Relaxed structures: Mn4ZnGa19

A second Zn atom was put on Ga sites at different distances from the first, in Zn-doped MnGa5. All runs used one cell of 24 atoms, in which the atoms and the lattice relaxed.

Mn4ZnGa19 (Cm), spin-polarized, relaxed in PBEsol:
{"group": "Cm", "cell": {"a": 8.872, "b": 8.902, "c": 9.61, "beta": 90.35}, "sites": [["Ga", "2a", 0.1509, 0.5, 0.8598], ["Ga", "2a", 0.1516, 0, 0.6443], ["Ga", "2a", 0.164, 0.5, 0.1458], ["Ga", "2a", 0.1679, 0, 0.3464], ["Ga", "2a", 0.3387, 0.5, 0.6487], ["Ga", "2a", 0.3433, 0, 0.8536], ["Ga", "2a", 0.3505, 0.5, 0.3603], ["Ga", "4b", 0.0012, 0.1563, 0.1452], ["Ga", "4b", 0.2471, 0.2499, 0.5007], ["Ga", "4b", 0.2514, 0.2461, 0.0007], ["Ga", "4b", 0.4966, 0.156, 0.6458], ["Ga", "4b", 0.4979, 0.3447, 0.8553], ["Ga", "4b", 0.4988, 0.1522, 0.3537], ["Mn", "4b", 0.2461, 0.2503, 0.7503], ["Mn", "4b", 0.2512, 0.2527, 0.2515], ["Zn", "2a", 0.3525, 0, 0.1349]]}

Mn4ZnGa19 (Cm), spin-polarized, relaxed in r2SCAN (doubtful):
{"group": "Cm", "cell": {"a": 9.058, "b": 9.099, "c": 9.749, "beta": 90.43}, "sites": [["Ga", "2a", 0.1474, 0.5, 0.142], ["Ga", "2a", 0.1493, 0.5, 0.86], ["Ga", "2a", 0.1513, 0, 0.6427], ["Ga", "2a", 0.1576, 0, 0.352], ["Ga", "2a", 0.35, 0.5, 0.6448], ["Ga", "2a", 0.3511, 0, 0.8599], ["Ga", "2a", 0.3544, 0.5, 0.3576], ["Ga", "4b", 0.0008, 0.1502, 0.1443], ["Ga", "4b", 0.0013, 0.1493, 0.8565], ["Ga", "4b", 0.247, 0.2519, 0.5006], ["Ga", "4b", 0.2532, 0.2472, 0.0011], ["Ga", "4b", 0.4959, 0.1469, 0.3544], ["Ga", "4b", 0.4983, 0.1482, 0.6428], ["Mn", "4b", 0.2489, 0.2537, 0.2516], ["Mn", "4b", 0.2497, 0.2509, 0.7506], ["Zn", "2a", 0.3487, 0, 0.1373]]}

Mn2ZnGa9 (Cm), close pair, spin-polarized, relaxed in PBEsol:
{"group": "Cm", "cell": {"a": 8.846, "b": 8.899, "c": 9.621, "beta": 91.2}, "sites": [["Ga", "2a", 0.1517, 0, 0.6445], ["Ga", "2a", 0.154, 0.5, 0.1392], ["Ga", "2a", 0.1571, 0.5, 0.8548], ["Ga", "2a", 0.343, 0.5, 0.6452], ["Ga", "2a", 0.3458, 0.5, 0.3606], ["Ga", "2a", 0.3481, 0, 0.8553], ["Ga", "4b", 0.0015, 0.1555, 0.855], ["Ga", "4b", 0.0034, 0.1525, 0.1461], ["Ga", "4b", 0.2454, 0.2467, 0.4999], ["Ga", "4b", 0.2546, 0.2467, 0.0001], ["Ga", "4b", 0.4966, 0.1523, 0.354], ["Ga", "4b", 0.4985, 0.1555, 0.6451], ["Mn", "4b", 0.25, 0.2499, 0.75], ["Mn", "4b", 0.25, 0.2569, 0.25], ["Zn", "2a", 0.1617, 0, 0.3567], ["Zn", "2a", 0.3384, 0, 0.1433]]}

Mn2ZnGa9 (Cm), close pair, spin-polarized, relaxed in r2SCAN (doubtful):
{"group": "Cm", "cell": {"a": 9.027, "b": 9.069, "c": 9.788, "beta": 91.28}, "sites": [["Ga", "2a", 0.1324, 0.5, 0.1339], ["Ga", "2a", 0.1494, 0.5, 0.8558], ["Ga", "2a", 0.15, 0, 0.6373], ["Ga", "2a", 0.3501, 0, 0.8628], ["Ga", "2a", 0.3505, 0.5, 0.6442], ["Ga", "2a", 0.3676, 0.5, 0.3661], ["Ga", "4b", 0.0041, 0.1487, 0.8573], ["Ga", "4b", 0.0075, 0.1472, 0.1454], ["Ga", "4b", 0.2425, 0.2521, 0.5], ["Ga", "4b", 0.2575, 0.2521, 0], ["Ga", "4b", 0.4925, 0.1473, 0.3546], ["Ga", "4b", 0.4959, 0.1489, 0.6427], ["Mn", "4b", 0.25, 0.2647, 0.25], ["Mn", "4b", 0.25, 0.2513, 0.75], ["Zn", "2a", 0.1681, 0, 0.3598], ["Zn", "2a", 0.3319, 0, 0.1401]]}

Mn2ZnGa9 (P1), middle pair, spin-polarized, relaxed in PBEsol:
24
Lattice="-6.2761 0 -0.0359 0 -6.2711 -0.0002 0.0535 0.0001 9.6201" pbc="T T T"
Ga -3.157 -3.085 -0.006
Ga -0.018 -0.051 0.012
Zn -5.336 -2.192 1.28
Zn -2.197 -0.945 1.299
Ga -4.16 -5.252 1.365
Ga -1.02 -4.154 1.38
Mn 0.007 -6.241 2.433
Mn -3.131 -3.166 2.416
Ga -0.988 -2.114 3.325
Ga -4.127 -1.023 3.307
Ga -2.189 -5.363 3.438
Ga -5.328 -4.043 3.422
Ga -3.078 -3.133 4.805
Ga -6.216 -0.003 4.788
Ga -2.077 -5.282 6.228
Ga -5.215 -4.124 6.21
Ga -0.907 -2.162 6.205
Ga -4.043 -0.972 6.184
Mn -6.197 -6.269 7.183
Mn -3.059 -3.137 7.201
Ga -4.035 -5.307 8.245
Ga -5.247 -2.174 8.193
Ga -2.111 -0.96 8.213
Ga -0.897 -4.099 8.262

Mn2ZnGa9 (P1), middle pair, spin-polarized, relaxed in r2SCAN (doubtful):
24
Lattice="-6.4088 -0.0002 -0.0452 -0.0003 -6.3989 0.0002 0.068 -0.0004 9.7805" pbc="T T T"
Ga -3.248 -3.18 -0.011
Ga -0.043 -0.018 0.011
Ga -4.129 -5.496 1.349
Zn -5.415 -2.187 1.304
Zn -2.211 -1.013 1.325
Ga -0.928 -4.105 1.374
Mn -6.382 -6.309 2.419
Mn -3.178 -3.289 2.442
Ga -0.969 -2.157 3.423
Ga -4.171 -1.041 3.401
Ga -2.266 -5.551 3.506
Ga -5.469 -4.05 3.48
Ga -6.331 -6.369 4.856
Ga -3.128 -3.229 4.879
Ga -4.109 -0.977 6.245
Ga -2.191 -5.461 6.295
Ga -5.396 -4.137 6.271
Ga -0.904 -2.224 6.263
Mn -6.349 -6.385 7.297
Mn -3.145 -3.215 7.32
Ga -4.108 -5.46 8.376
Ga -0.903 -4.139 8.399
Ga -5.402 -2.235 8.378
Ga -2.195 -0.967 8.399

Mn2ZnGa9 (P1), far pair, spin-polarized, relaxed in PBEsol:
24
Lattice="-6.233 0.0076 -0.0146 0.0076 -6.2375 -0.0133 0.0215 0.0195 9.7043" pbc="T T T"
Ga -3.144 -3.1 -0.011
Ga -6.218 -0.027 -0.01
Zn -5.294 -2.185 1.304
Ga -4.076 -5.26 1.385
Ga -1.005 -4.115 1.395
Ga -2.159 -0.965 1.398
Mn -0.005 -6.219 2.374
Mn -3.098 -3.122 2.438
Ga -5.28 -4.088 3.436
Ga -0.909 -2.114 3.442
Ga -4.174 -0.999 3.393
Ga -2.123 -5.305 3.492
Zn -6.198 -6.207 4.831
Ga -3.087 -3.09 4.844
Ga -5.236 -4.102 6.228
Ga -0.929 -2.073 6.24
Ga -4.097 -0.926 6.229
Ga -2.056 -5.234 6.257
Mn -6.193 -6.198 7.305
Mn -3.077 -3.085 7.251
Ga -4.035 -5.243 8.277
Ga -0.922 -4.038 8.326
Ga -5.246 -2.142 8.268
Ga -2.134 -0.938 8.291

Mn2ZnGa9 (P1), far pair, spin-polarized, relaxed in r2SCAN (doubtful):
24
Lattice="-6.3792 0.0133 -0.0192 0.0133 -6.3895 -0.0141 0.0288 0.021 9.8342" pbc="T T T"
Ga -3.213 -3.196 -0.013
Ga -0.009 -0.036 0.003
Zn -5.394 -2.211 1.311
Ga -4.133 -5.415 1.401
Ga -0.905 -4.099 1.354
Ga -2.24 -0.96 1.416
Mn 0.004 -6.341 2.417
Mn -3.137 -3.194 2.456
Ga -2.209 -5.457 3.521
Ga -5.421 -4.123 3.529
Ga -0.866 -2.189 3.538
Ga -4.218 -0.981 3.472
Zn -6.348 -6.336 4.89
Ga -3.14 -3.172 4.908
Ga -2.178 -5.438 6.293
Ga -5.409 -4.15 6.276
Ga -0.899 -2.188 6.289
Ga -4.171 -0.933 6.277
Mn 0.027 -6.372 7.401
Mn -3.156 -3.18 7.358
Ga -4.106 -5.421 8.4
Ga -0.925 -4.129 8.435
Ga -5.402 -2.225 8.436
Ga -2.234 -0.941 8.414

MnGa5 (Cm), spin-polarized, relaxed in PBEsol:
{"group": "Cm", "cell": {"a": 8.901, "b": 8.901, "c": 6.548, "beta": 132.81}, "sites": [["Ga", "2a", 0.0107, 0, 0.7094], ["Ga", "2a", 0.1988, 0.5, 0.7094], ["Ga", "2a", 0.3011, 0, 0.2906], ["Ga", "2a", 0.4894, 0.5, 0.2904], ["Ga", "4b", 0.1452, 0.3442, 0.2905], ["Ga", "4b", 0.25, 0.25, 0.0001], ["Ga", "4b", 0.3547, 0.156, 0.7095], ["Mn", "4b", 0, 0.25, 0.5]]}

MnGa5 (Cm), spin-polarized, relaxed in r2SCAN (doubtful):
{"group": "Cm", "cell": {"a": 9.088, "b": 9.091, "c": 6.655, "beta": 133.06}, "sites": [["Ga", "2a", 0.0054, 0, 0.712], ["Ga", "2a", 0.2063, 0.5, 0.7121], ["Ga", "2a", 0.2943, 0, 0.2886], ["Ga", "2a", 0.4941, 0.5, 0.2885], ["Ga", "4b", 0.144, 0.3503, 0.2879], ["Ga", "4b", 0.2501, 0.25, 0], ["Ga", "4b", 0.3557, 0.1499, 0.7114], ["Mn", "4b", 0.0002, 0.25, 0.5001]]}
